Relaxed point defects in SiAl2BeN4 (Pna21)

Each is one defect in a periodic cell, named by the atoms that it adds and removes. Nearby atoms may have rearranged, and its site needn't be the most stable one. Unless it was free, the lattice is the bulk crystal's, which may come from another functional.

One interstitial Co atom (Al32Be16CoN64Si16, charge +3), loosely relaxed in r2SCAN:
129
Lattice="0 -5.9826 -9.6492 0 5.9826 -9.6492 10.366 -5.9826 0" pbc="T T T"
N 1.669 -0.049 -17.568
N 9.441 -4.567 -17.528
N 6.889 -2.934 -17.541
N 4.339 -1.546 -17.367
Si 8.652 -5.985 -16.883
Al 6.031 -4.465 -16.942
Si 3.472 -3 -16.909
Be 0.88 -1.452 -16.884
N 8.667 -5.92 -15.133
N 3.524 -3.036 -15.079
N 8.729 -3.019 -15.073
N 0.922 -1.418 -15.1
N 3.32 0.173 -15.079
N 6.106 -4.369 -15.002
N 6.084 -1.638 -15.024
N 0.814 1.443 -15.011
Al 4.229 -1.282 -14.681
Si 7.153 -3.009 -14.568
Al 9.515 -7.459 -14.489
Al 6.941 -6.014 -14.468
Be 3.996 -4.63 -14.49
Be 9.518 -4.542 -14.477
Al 1.689 -2.981 -14.472
Si 1.665 0.033 -14.479
Co 5.149 -3.05 -13.846
N 6.832 -2.979 -12.786
N 9.426 -4.55 -12.692
N 4.267 -4.387 -12.708
N 4.336 -1.62 -12.696
N 1.694 -0.052 -12.736
N 4.254 1.563 -12.692
N 9.52 -7.41 -12.595
N 6.966 -6.047 -12.587
N 1.748 -2.958 -12.594
N 9.497 -1.437 -12.604
N 6.951 -0.047 -12.576
N 1.779 3.033 -12.596
Al 8.615 -8.97 -12.068
Al 3.415 -6.031 -12.059
Al 0.804 -4.52 -12.069
Be 0.866 -1.448 -12.052
Al 3.428 0.016 -12.091
Al 0.832 1.481 -12.07
Be 6.072 -7.533 -12.043
Si 8.653 -5.99 -12.05
Al 6.059 -4.556 -11.99
Si 3.369 -2.978 -12.011
Al 8.644 -2.994 -12.047
Be 6.118 -1.467 -12.011
N 6.099 -7.543 -10.256
N 8.659 -5.924 -10.308
N 3.473 -3.033 -10.31
N 6.098 -1.569 -10.283
N 0.923 -1.426 -10.287
N 8.662 0.044 -10.305
N 3.485 2.941 -10.297
N 0.916 4.545 -10.275
N 8.578 -9.011 -10.172
N 3.396 -5.932 -10.18
N 0.831 -4.552 -10.189
N 6.017 -4.426 -10.154
N 8.562 -3.031 -10.183
N 3.406 0.026 -10.206
N 0.838 1.431 -10.179
N 6.018 1.561 -10.166
Si 6.9 -8.973 -9.651
Al 4.343 -7.499 -9.66
Al 9.531 -7.444 -9.682
Si 1.691 -5.982 -9.658
Al 1.717 -2.992 -9.65
Al 9.523 -1.475 -9.653
Si 1.711 -0.002 -9.658
Al 6.925 0.003 -9.651
Be 4.294 1.528 -9.658
Al 1.739 2.986 -9.653
Be 9.469 -10.512 -9.65
Al 6.93 -5.993 -9.632
Be 9.468 -4.526 -9.636
Be 4.285 -4.444 -9.633
Si 6.895 -2.989 -9.625
Al 4.345 -1.515 -9.646
N 9.428 -4.552 -7.855
N 4.259 -4.397 -7.879
N 6.872 -2.939 -7.889
N 1.694 -0.048 -7.913
N 9.533 -7.389 -7.793
N 1.776 -2.948 -7.768
N 4.344 -1.561 -7.769
N 9.52 -1.436 -7.762
N 6.963 -0.042 -7.752
N 4.262 1.56 -7.839
N 6.949 -6.039 -7.734
N 1.796 3.03 -7.734
Al 8.67 -8.962 -7.335
Be 6.077 -7.526 -7.292
Al 3.399 -5.931 -7.327
Al 0.825 -4.504 -7.259
Al 3.427 -0.02 -7.284
Al 0.825 1.465 -7.258
Si 8.647 -5.984 -7.23
Al 6.01 -4.459 -7.243
Si 3.457 -2.981 -7.238
Al 8.615 -2.989 -7.239
Be 0.891 -1.457 -7.248
Be 6.071 -1.532 -7.223
N 8.652 -5.945 -5.48
N 3.475 -3.024 -5.493
N 0.929 -1.425 -5.46
N 6.098 -1.563 -5.441
N 3.357 -0.007 -5.379
N 0.841 1.431 -5.358
N 6.003 -4.428 -5.348
N 8.57 -3.035 -5.346
Al 9.571 -7.422 -4.84
Al 6.931 -5.957 -4.805
Be 9.449 -4.513 -4.81
Be 4.276 -4.394 -4.827
Al 1.735 -2.991 -4.843
Si 6.892 -2.994 -4.81
Al 4.346 -1.541 -4.833
Si 1.676 -0.013 -4.822
N 6.871 -2.946 -3.064
N 1.691 -0.045 -3.076
N 9.421 -4.561 -3.036
N 4.34 -1.565 -2.941
Si 8.643 -5.984 -2.394
Al 6.009 -4.457 -2.41
Si 3.454 -2.995 -2.401
Be 0.891 -1.481 -2.397

One interstitial Co atom (Al32Be16CoN64Si16, charge +1, atomic moments summing to 2 μB), loosely relaxed in r2SCAN:
129
Lattice="0 -5.9826 -9.6492 0 5.9826 -9.6492 10.366 -5.9826 0" pbc="T T T"
N 9.436 -4.539 -17.522
N 6.869 -2.936 -17.541
N 1.693 -0.052 -17.533
N 4.348 -1.551 -17.438
Si 8.62 -5.948 -16.916
Al 6.011 -4.461 -16.903
Si 3.498 -2.986 -16.918
Be 0.893 -1.455 -16.884
N 8.613 -5.838 -15.173
N 3.581 -3.035 -15.176
N 6.116 -1.552 -15.103
N 0.92 -1.43 -15.081
N 6.017 -4.41 -15.01
N 8.575 -3.019 -15.01
N 3.397 0.038 -15.002
N 0.829 1.428 -15.004
Al 9.458 -7.303 -14.6
Al 1.897 -2.995 -14.598
Al 6.891 -5.959 -14.482
Be 4.32 -4.456 -14.47
Be 9.454 -4.476 -14.469
Si 6.895 -2.984 -14.471
Al 4.373 -1.497 -14.486
Si 1.72 0.013 -14.461
Co 10.325 -9.031 -13.588
N 9.431 -4.546 -12.685
N 4.259 -4.42 -12.688
N 6.872 -2.938 -12.723
N 1.691 -0.042 -12.717
N 4.244 1.562 -12.685
N 9.483 -7.384 -12.616
N 6.95 -6.015 -12.593
N 1.811 -2.969 -12.615
N 4.337 -1.562 -12.597
N 9.515 -1.435 -12.585
N 6.949 -0.044 -12.587
N 1.775 3.03 -12.589
Be 6.056 -7.507 -12.055
Al 3.442 -5.986 -12.072
Si 8.627 -5.965 -12.056
Al 6.013 -4.457 -12.068
Si 3.475 -2.993 -12.055
Al 8.609 -2.989 -12.064
Be 6.066 -1.535 -12.053
Al 3.435 -0.004 -12.069
Al 0.825 1.481 -12.069
Al 8.544 -8.965 -12.014
Al 0.853 -4.573 -12.01
Be 0.912 -1.419 -12.031
N 6.102 -7.542 -10.278
N 8.661 -5.928 -10.311
N 3.477 -3.041 -10.311
N 6.097 -1.563 -10.274
N 0.917 -1.431 -10.275
N 8.655 0.044 -10.296
N 3.478 2.943 -10.307
N 0.916 4.553 -10.257
N 8.569 -9.008 -10.161
N 3.389 -5.938 -10.181
N 0.836 -4.559 -10.155
N 6.013 -4.415 -10.177
N 8.575 -3.028 -10.169
N 3.391 0.038 -10.18
N 0.832 1.431 -10.174
N 6.014 1.57 -10.185
Al 4.342 -7.492 -9.678
Al 9.523 -7.449 -9.661
Al 6.915 -5.974 -9.667
Al 4.339 -1.518 -9.661
Al 6.904 0.006 -9.669
Be 4.283 1.527 -9.651
Al 1.739 2.987 -9.656
Be 9.461 -10.502 -9.636
Si 6.88 -8.968 -9.634
Si 1.717 -5.99 -9.627
Be 9.464 -4.517 -9.643
Be 4.28 -4.449 -9.639
Al 1.741 -2.994 -9.649
Si 6.889 -2.988 -9.643
Al 9.521 -1.474 -9.65
Si 1.712 0.003 -9.644
N 4.251 -4.418 -7.856
N 6.867 -2.936 -7.894
N 1.691 -0.054 -7.897
N 4.259 1.558 -7.878
N 9.521 -7.404 -7.774
N 6.959 -6.017 -7.776
N 9.435 -4.548 -7.849
N 1.778 -2.948 -7.761
N 4.335 -1.562 -7.767
N 6.948 -0.034 -7.783
N 9.512 -1.413 -7.744
N 1.792 3.033 -7.749
Al 8.616 -8.96 -7.255
Si 8.635 -5.987 -7.254
Al 0.829 -4.505 -7.252
Al 6.011 -4.462 -7.251
Al 8.608 -2.983 -7.262
Al 3.437 -0.002 -7.254
Al 0.835 1.47 -7.267
Be 6.074 -7.503 -7.237
Al 3.439 -5.985 -7.249
Si 3.46 -2.989 -7.229
Be 0.887 -1.46 -7.228
Be 6.064 -1.525 -7.236
N 8.644 -5.965 -5.504
N 3.48 -3.04 -5.482
N 6.023 -4.414 -5.354
N 8.574 -3.009 -5.354
N 6.1 -1.551 -5.448
N 0.916 -1.426 -5.441
N 3.396 0.049 -5.357
N 0.852 1.434 -5.357
Be 9.394 -4.642 -4.897
Al 9.524 -7.469 -4.829
Al 6.91 -5.979 -4.831
Be 4.281 -4.446 -4.815
Al 1.737 -2.996 -4.834
Si 6.878 -2.979 -4.813
Al 4.336 -1.516 -4.839
Si 1.722 -0.012 -4.81
N 6.848 -2.941 -3.072
N 1.696 -0.07 -3.067
N 9.404 -4.593 -3
N 4.332 -1.564 -2.945
Si 8.622 -6.01 -2.389
Al 5.998 -4.469 -2.424
Si 3.456 -2.992 -2.406
Be 0.886 -1.478 -2.397

One interstitial Co atom (Al32Be16CoN64Si16, charge -1), loosely relaxed in r2SCAN:
129
Lattice="0 -5.9826 -9.6492 0 5.9826 -9.6492 10.366 -5.9826 0" pbc="T T T"
N 9.438 -4.553 -17.516
N 6.892 -2.956 -17.531
N 4.34 -1.556 -17.46
N 1.679 -0.047 -17.549
Si 8.641 -5.981 -16.889
Al 6.007 -4.467 -16.913
Si 3.46 -2.978 -16.908
Be 0.878 -1.455 -16.887
N 8.651 -5.927 -15.152
N 3.467 -3.011 -15.17
N 6.014 -4.376 -15.056
N 6.095 -1.547 -15.116
N 0.907 -1.415 -15.11
N 8.576 -3.023 -14.998
N 3.388 0.05 -15.03
N 0.836 1.438 -15.022
Al 9.512 -7.442 -14.492
Al 6.873 -5.961 -14.503
Be 9.467 -4.522 -14.468
Be 4.276 -4.45 -14.485
Al 1.732 -2.981 -14.504
Si 6.882 -2.981 -14.482
Al 4.334 -1.505 -14.504
Si 1.708 0.01 -14.486
Co 5.42 -6.437 -12.761
N 9.489 -4.529 -12.693
N 4.167 -4.307 -12.746
N 6.85 -2.912 -12.735
N 1.688 -0.048 -12.736
N 4.242 1.559 -12.693
N 9.543 -7.411 -12.595
N 7.15 -5.827 -12.629
N 1.735 -2.913 -12.604
N 4.325 -1.522 -12.606
N 9.508 -1.429 -12.6
N 6.959 -0.055 -12.602
N 1.712 2.999 -12.593
Al 8.675 -8.99 -12.075
Al 3.385 -5.92 -12.055
Si 8.712 -5.946 -12.057
Al 0.824 -4.492 -12.087
Al 5.955 -4.415 -12.059
Al 8.603 -2.999 -12.1
Si 3.42 -2.935 -12.081
Be 0.88 -1.456 -12.071
Be 6.067 -1.521 -12.074
Al 3.421 0.009 -12.085
Al 0.834 1.467 -12.072
Be 6.317 -7.793 -11.871
N 8.693 -5.929 -10.301
N 3.467 -3.021 -10.329
N 6.098 -1.561 -10.283
N 0.915 -1.425 -10.279
N 8.664 0.05 -10.318
N 3.472 2.931 -10.32
N 0.914 4.559 -10.28
N 8.597 -9.026 -10.179
N 6.153 -7.6 -10.223
N 3.368 -5.922 -10.162
N 0.83 -4.548 -10.19
N 6.009 -4.397 -10.165
N 8.573 -3.033 -10.199
N 3.385 0.046 -10.191
N 0.836 1.429 -10.182
N 6.026 1.551 -10.182
Al 4.344 -7.491 -9.722
Al 9.529 -7.457 -9.656
Al 6.929 -5.967 -9.702
Be 4.276 -4.441 -9.654
Al 1.734 -2.989 -9.672
Si 6.897 -2.986 -9.651
Al 4.337 -1.511 -9.678
Al 9.52 -1.48 -9.681
Si 1.704 0.001 -9.653
Al 6.923 -0.008 -9.67
Be 4.275 1.538 -9.651
Al 1.733 2.992 -9.672
Be 9.477 -10.508 -9.647
Si 6.929 -9.017 -9.608
Si 1.697 -5.978 -9.643
Be 9.471 -4.519 -9.643
N 9.435 -4.55 -7.864
N 4.25 -4.412 -7.876
N 6.884 -2.943 -7.912
N 1.677 -0.049 -7.914
N 4.251 1.572 -7.886
N 9.518 -7.414 -7.767
N 6.964 -6.021 -7.792
N 1.773 -2.947 -7.785
N 4.332 -1.556 -7.791
N 9.514 -1.427 -7.787
N 6.962 -0.039 -7.787
N 1.772 3.039 -7.785
Be 6.07 -7.509 -7.251
Al 3.433 -5.983 -7.277
Al 0.831 -4.502 -7.255
Al 6.013 -4.465 -7.27
Al 8.618 -2.984 -7.251
Be 6.083 -1.545 -7.252
Al 3.422 0.008 -7.282
Al 0.831 1.481 -7.261
Al 8.626 -8.975 -7.232
Si 8.64 -5.98 -7.242
Si 3.457 -2.986 -7.247
Be 0.887 -1.458 -7.232
N 8.661 -5.931 -5.494
N 3.48 -3.033 -5.515
N 6.135 -1.615 -5.518
N 0.913 -1.424 -5.452
N 6.019 -4.431 -5.369
N 8.59 -3.035 -5.359
N 3.348 0.075 -5.424
N 0.823 1.445 -5.373
Al 4.337 -1.466 -4.885
Al 9.523 -7.453 -4.839
Al 6.919 -5.981 -4.846
Be 9.474 -4.517 -4.831
Be 4.278 -4.438 -4.838
Al 1.744 -2.985 -4.835
Si 6.903 -3.005 -4.838
Si 1.704 0.014 -4.834
N 6.944 -3.047 -3.073
N 1.651 -0.021 -3.087
N 9.444 -4.569 -3.046
N 3.997 -1.603 -3.042
Si 8.641 -5.988 -2.417
Al 6.001 -4.508 -2.428
Si 3.385 -3.017 -2.424
Be 0.878 -1.457 -2.423

One interstitial Co atom (Al32Be16CoN64Si16, charge -3), loosely relaxed in r2SCAN:
129
Lattice="0 -5.9826 -9.6492 0 5.9826 -9.6492 10.366 -5.9826 0" pbc="T T T"
N 6.893 -2.97 -17.602
N 1.677 -0.064 -17.551
N 9.437 -4.566 -17.496
N 4.333 -1.571 -17.455
Si 8.642 -5.999 -16.876
Al 6.026 -4.481 -16.94
Si 3.456 -3.004 -16.913
Be 0.894 -1.484 -16.869
N 6.178 -1.615 -15.256
N 3.459 -3.061 -15.207
N 8.673 -5.959 -15.133
N 6.076 -4.467 -15.087
N 0.921 -1.449 -15.102
N 3.354 0.036 -15.068
N 8.6 -3.055 -15.011
N 0.822 1.422 -15.003
Al 9.538 -7.477 -14.475
Al 6.922 -6.001 -14.483
Be 4.33 -4.472 -14.476
Be 9.47 -4.526 -14.466
Si 6.874 -3.019 -14.51
Al 4.393 -1.508 -14.549
Si 1.714 -0.011 -14.477
Al 1.778 -3.003 -14.437
N 4.986 -0.8 -12.954
N 4.426 -4.652 -12.812
N 6.957 -2.978 -12.755
Co 4.896 -2.786 -12.806
N 1.682 -0.034 -12.752
N 9.457 -4.564 -12.675
N 4.19 1.613 -12.68
N 9.516 -7.416 -12.589
N 7.02 -6.075 -12.594
N 1.582 -2.942 -12.575
N 9.582 -1.441 -12.57
N 1.763 3.049 -12.593
N 7.181 0.028 -12.52
Al 8.63 -8.994 -12.089
Be 6.072 -7.543 -12.07
Al 3.478 -5.962 -12.088
Si 8.672 -5.996 -12.056
Al 8.65 -2.994 -12.072
Al 3.49 -0.138 -12.063
Al 0.861 1.468 -12.088
Al 6.062 -4.558 -12.046
Al 0.865 -4.514 -12.05
Be 0.876 -1.448 -12.047
Be 6.243 -1.338 -12.021
Si 3.146 -2.507 -11.847
N 6.111 -7.554 -10.285
N 8.67 -5.936 -10.305
N 6.112 -1.557 -10.251
N 8.719 0.039 -10.267
N 3.475 2.957 -10.31
N 0.919 4.544 -10.27
N 8.591 -9.024 -10.193
N 3.385 -5.961 -10.181
N 0.822 -4.573 -10.154
N 6.031 -4.44 -10.16
N 3.389 -3.129 -10.154
N 8.577 -3.037 -10.17
N 0.901 -1.421 -10.23
N 0.819 1.431 -10.187
N 6.02 1.543 -10.203
N 3.389 0.137 -10.098
Al 4.277 -1.525 -9.756
Si 6.9 -8.998 -9.687
Al 4.343 -7.501 -9.687
Al 6.929 -5.99 -9.66
Al 6.943 -0.002 -9.68
Al 1.74 2.978 -9.678
Be 9.484 -10.521 -9.621
Al 9.513 -7.457 -9.646
Si 1.712 -5.995 -9.644
Be 4.25 -4.467 -9.638
Be 9.467 -4.53 -9.633
Al 1.68 -3.006 -9.58
Si 6.882 -2.998 -9.64
Al 9.537 -1.497 -9.636
Si 1.717 0.015 -9.633
Be 4.274 1.541 -9.641
N 6.869 -2.964 -7.886
N 1.671 -0.053 -7.884
N 4.267 1.563 -7.877
N 9.502 -7.415 -7.752
N 6.966 -6.027 -7.791
N 9.43 -4.567 -7.837
N 4.256 -4.439 -7.845
N 4.337 -1.576 -7.799
N 9.519 -1.452 -7.751
N 6.975 -0.061 -7.788
N 1.765 3.02 -7.801
N 1.745 -2.958 -7.708
Be 6.106 -7.539 -7.284
Al 3.425 -6 -7.271
Al 3.438 -0.014 -7.289
Al 8.611 -8.981 -7.241
Si 8.619 -5.993 -7.191
Al 0.826 -4.528 -7.226
Al 6.008 -4.495 -7.225
Si 3.463 -2.996 -7.24
Al 8.606 -3.005 -7.228
Be 0.872 -1.458 -7.199
Be 6.054 -1.547 -7.245
Al 0.832 1.474 -7.234
N 3.476 -3.04 -5.492
N 8.613 -5.944 -5.45
N 6.101 -1.587 -5.444
N 0.899 -1.426 -5.429
N 3.374 0.005 -5.408
N 0.838 1.424 -5.353
N 6.007 -4.448 -5.334
N 8.572 -3.046 -5.338
Al 9.501 -7.459 -4.823
Be 4.251 -4.485 -4.783
Be 9.466 -4.549 -4.798
Al 1.734 -2.999 -4.844
Si 6.882 -3.026 -4.804
Al 4.333 -1.515 -4.832
Si 1.721 0 -4.821
Al 6.786 -6.071 -4.707
N 6.869 -2.985 -3.063
N 1.714 -0.054 -3.068
N 9.506 -4.549 -3.021
N 4.336 -1.574 -2.942
Al 5.959 -4.564 -2.468
Si 8.775 -5.965 -2.368
Si 3.45 -2.981 -2.41
Be 0.914 -1.472 -2.415

One interstitial Co atom (Al32Be16CoN64Si16, charge -2, atomic moments summing to 0.5 μB), loosely relaxed in r2SCAN:
129
Lattice="0 -5.9826 -9.6492 0 5.9826 -9.6492 10.366 -5.9826 0" pbc="T T T"
N 1.681 -0.04 -17.56
N 9.438 -4.564 -17.494
N 6.891 -2.957 -17.515
N 4.346 -1.546 -17.476
Si 8.626 -5.986 -16.881
Al 6.006 -4.472 -16.909
Si 3.463 -2.964 -16.923
Be 0.885 -1.448 -16.901
N 3.467 -2.997 -15.183
N 8.616 -5.944 -15.145
N 6.095 -1.56 -15.103
N 0.92 -1.408 -15.136
N 6 -4.398 -15.048
N 8.568 -3.035 -14.981
N 3.392 0.056 -15.04
N 0.83 1.436 -15.016
Al 9.524 -7.447 -14.514
Al 6.816 -6.005 -14.471
Be 4.256 -4.436 -14.486
Al 1.733 -2.972 -14.505
Si 6.87 -3.005 -14.467
Al 4.333 -1.498 -14.501
Si 1.712 0.014 -14.49
Be 9.439 -4.553 -14.446
N 4.121 -4.257 -12.763
N 9.66 -7.43 -12.65
Co 5.425 -6.714 -12.655
N 9.436 -4.595 -12.674
N 6.819 -2.974 -12.723
N 1.709 -0.036 -12.741
N 4.239 1.581 -12.701
N 7.123 -5.955 -12.609
N 1.734 -2.898 -12.606
N 4.323 -1.5 -12.605
N 9.484 -1.44 -12.59
N 6.945 -0.042 -12.593
N 1.663 2.974 -12.583
Al 3.423 -5.899 -12.101
Al 5.881 -4.551 -12.114
Al 0.811 -4.475 -12.087
Al 8.58 -3.039 -12.1
Si 3.408 -2.904 -12.077
Be 0.908 -1.453 -12.092
Be 6.057 -1.537 -12.075
Al 3.434 0.034 -12.085
Al 0.79 1.441 -12.074
Al 8.674 -8.924 -12.044
Si 8.703 -6.08 -12.011
Be 6.861 -7.583 -11.779
N 3.461 -3.005 -10.327
N 6.092 -1.559 -10.289
N 0.918 -1.417 -10.275
N 8.661 0.051 -10.315
N 3.48 2.952 -10.336
N 0.911 4.567 -10.282
N 6.192 -7.559 -10.192
N 3.365 -5.906 -10.185
N 8.724 -5.91 -10.249
N 0.826 -4.541 -10.187
N 6.005 -4.415 -10.192
N 8.571 -3.034 -10.198
N 3.386 0.06 -10.19
N 0.841 1.438 -10.18
N 6.028 1.574 -10.189
N 8.627 -9.061 -10.119
Al 4.371 -7.463 -9.763
Si 1.702 -5.968 -9.658
Al 6.953 -5.946 -9.66
Be 4.275 -4.441 -9.672
Al 1.726 -2.984 -9.672
Si 6.886 -2.997 -9.679
Al 4.334 -1.5 -9.683
Al 9.513 -1.478 -9.689
Si 1.701 0.01 -9.652
Al 6.917 0.004 -9.685
Be 4.284 1.559 -9.661
Al 1.74 3.004 -9.684
Be 9.476 -10.513 -9.629
Si 6.939 -9.001 -9.6
Al 9.53 -7.464 -9.632
Be 9.482 -4.513 -9.633
N 9.441 -4.547 -7.854
N 4.251 -4.406 -7.89
N 6.876 -2.951 -7.937
N 1.673 -0.043 -7.912
N 4.252 1.581 -7.893
N 6.972 -6.01 -7.763
N 1.765 -2.945 -7.786
N 4.32 -1.552 -7.798
N 9.509 -1.425 -7.792
N 6.953 -0.041 -7.801
N 1.775 3.044 -7.797
N 9.519 -7.415 -7.741
Al 3.436 -5.979 -7.289
Al 6.009 -4.459 -7.267
Si 3.45 -2.988 -7.255
Al 8.612 -2.983 -7.269
Be 6.078 -1.549 -7.276
Al 3.418 0.02 -7.289
Al 0.833 1.491 -7.258
Al 8.625 -8.983 -7.218
Be 6.073 -7.51 -7.248
Si 8.648 -5.975 -7.221
Al 0.829 -4.505 -7.248
Be 0.884 -1.456 -7.222
N 6.124 -1.635 -5.556
N 8.663 -5.932 -5.475
N 3.472 -3.036 -5.53
N 6.015 -4.438 -5.376
N 8.593 -3.036 -5.388
N 0.911 -1.419 -5.442
N 3.342 0.092 -5.436
N 0.822 1.455 -5.371
Si 6.907 -3.007 -4.854
Al 4.328 -1.455 -4.904
Al 9.518 -7.461 -4.825
Al 6.915 -5.983 -4.837
Be 9.465 -4.503 -4.818
Be 4.279 -4.428 -4.848
Al 1.742 -2.981 -4.823
Si 1.701 0.023 -4.825
N 6.949 -3.012 -3.119
N 3.85 -1.604 -3.121
N 1.635 0.001 -3.083
N 9.426 -4.547 -3.032
Si 8.632 -5.976 -2.415
Al 6.006 -4.439 -2.441
Si 3.349 -3.018 -2.435
Be 0.869 -1.451 -2.425

One interstitial Co atom (Al32Be16CoN64Si16, atomic moments summing to 1.1 μB), loosely relaxed in r2SCAN:
129
Lattice="0 -5.9826 -9.6492 0 5.9826 -9.6492 10.366 -5.9826 0" pbc="T T T"
N 1.711 -0.028 -17.56
N 9.437 -4.55 -17.513
N 6.861 -2.94 -17.533
N 4.339 -1.554 -17.433
Si 8.639 -5.971 -16.893
Al 6.008 -4.468 -16.891
Si 3.471 -2.984 -16.899
Be 0.914 -1.421 -16.915
N 8.664 -5.905 -15.151
N 3.502 -3.027 -15.156
N 0.988 -1.317 -15.203
N 6.101 -1.564 -15.102
N 6.016 -4.421 -15.004
N 8.571 -3.031 -15.014
N 3.431 0.073 -15.008
N 0.844 1.472 -15.014
Al 9.587 -7.39 -14.561
Al 1.761 -2.916 -14.562
Al 6.928 -5.974 -14.483
Be 9.466 -4.5 -14.474
Be 4.285 -4.443 -14.47
Si 6.891 -2.992 -14.472
Al 4.349 -1.504 -14.488
Si 1.744 0.056 -14.495
Co 10.278 -9.109 -13.276
N 9.432 -4.544 -12.69
N 4.256 -4.418 -12.691
N 6.868 -2.945 -12.724
N 1.698 -0.032 -12.745
N 4.249 1.568 -12.684
N 9.496 -7.353 -12.604
N 6.953 -6.017 -12.591
N 1.836 -2.932 -12.612
N 4.346 -1.556 -12.596
N 9.508 -1.468 -12.586
N 6.919 -0.074 -12.585
N 1.779 3.036 -12.594
Be 6.062 -7.509 -12.057
Al 3.439 -5.982 -12.084
Si 8.636 -5.969 -12.062
Al 6.009 -4.463 -12.078
Si 3.469 -2.986 -12.065
Al 8.604 -3.005 -12.066
Be 6.054 -1.538 -12.055
Al 3.435 -0.002 -12.08
Al 0.827 1.48 -12.087
Al 8.547 -8.981 -11.989
Al 0.828 -4.582 -11.994
Be 0.907 -1.427 -12.05
N 6.1 -7.546 -10.273
N 8.658 -5.926 -10.311
N 3.484 -3.04 -10.313
N 6.094 -1.567 -10.267
N 0.919 -1.422 -10.278
N 8.646 0.03 -10.294
N 3.483 2.945 -10.313
N 0.918 4.558 -10.268
N 3.395 -5.936 -10.192
N 6.014 -4.417 -10.184
N 8.57 -3.037 -10.173
N 3.391 0.043 -10.186
N 0.832 1.431 -10.189
N 6.015 1.563 -10.178
N 8.561 -9.017 -10.139
N 0.832 -4.558 -10.147
Al 4.339 -7.492 -9.674
Al 9.524 -7.45 -9.672
Al 6.914 -5.975 -9.669
Al 1.742 -2.986 -9.667
Al 4.336 -1.515 -9.664
Al 9.521 -1.482 -9.658
Al 6.905 -0.002 -9.653
Al 1.739 2.987 -9.673
Be 9.456 -10.515 -9.631
Si 6.874 -8.973 -9.623
Si 1.723 -5.984 -9.639
Be 9.462 -4.521 -9.647
Be 4.286 -4.444 -9.646
Si 6.888 -2.991 -9.642
Si 1.711 0.006 -9.649
Be 4.281 1.53 -9.647
N 9.432 -4.555 -7.858
N 4.26 -4.408 -7.861
N 6.874 -2.936 -7.894
N 1.689 -0.042 -7.902
N 4.254 1.564 -7.867
N 9.519 -7.412 -7.783
N 6.954 -6.021 -7.779
N 1.783 -2.936 -7.774
N 4.338 -1.553 -7.769
N 9.52 -1.422 -7.767
N 6.957 -0.036 -7.766
N 1.785 3.036 -7.78
Al 8.613 -8.967 -7.257
Al 3.448 -5.974 -7.252
Si 8.634 -5.993 -7.254
Al 0.836 -4.493 -7.261
Al 8.617 -2.984 -7.253
Al 0.83 1.482 -7.262
Be 6.065 -7.509 -7.231
Al 6.018 -4.46 -7.247
Si 3.464 -2.981 -7.234
Be 0.886 -1.451 -7.234
Be 6.072 -1.525 -7.228
Al 3.431 0.004 -7.25
N 8.638 -5.972 -5.511
N 3.487 -3.026 -5.487
N 6.031 -4.412 -5.352
N 8.582 -3.023 -5.358
N 6.108 -1.556 -5.443
N 0.912 -1.409 -5.447
N 3.391 0.051 -5.355
N 0.835 1.442 -5.365
Be 9.401 -4.623 -4.893
Al 9.519 -7.471 -4.831
Al 6.906 -5.987 -4.83
Be 4.298 -4.438 -4.819
Al 1.745 -2.965 -4.839
Si 6.901 -2.981 -4.81
Al 4.346 -1.505 -4.84
Si 1.71 0.016 -4.816
N 6.852 -2.943 -3.063
N 1.691 -0.066 -3.068
N 9.339 -4.688 -3.039
N 4.336 -1.56 -2.946
Si 8.596 -6.05 -2.39
Al 6.002 -4.478 -2.424
Si 3.46 -2.988 -2.411
Be 0.883 -1.476 -2.405
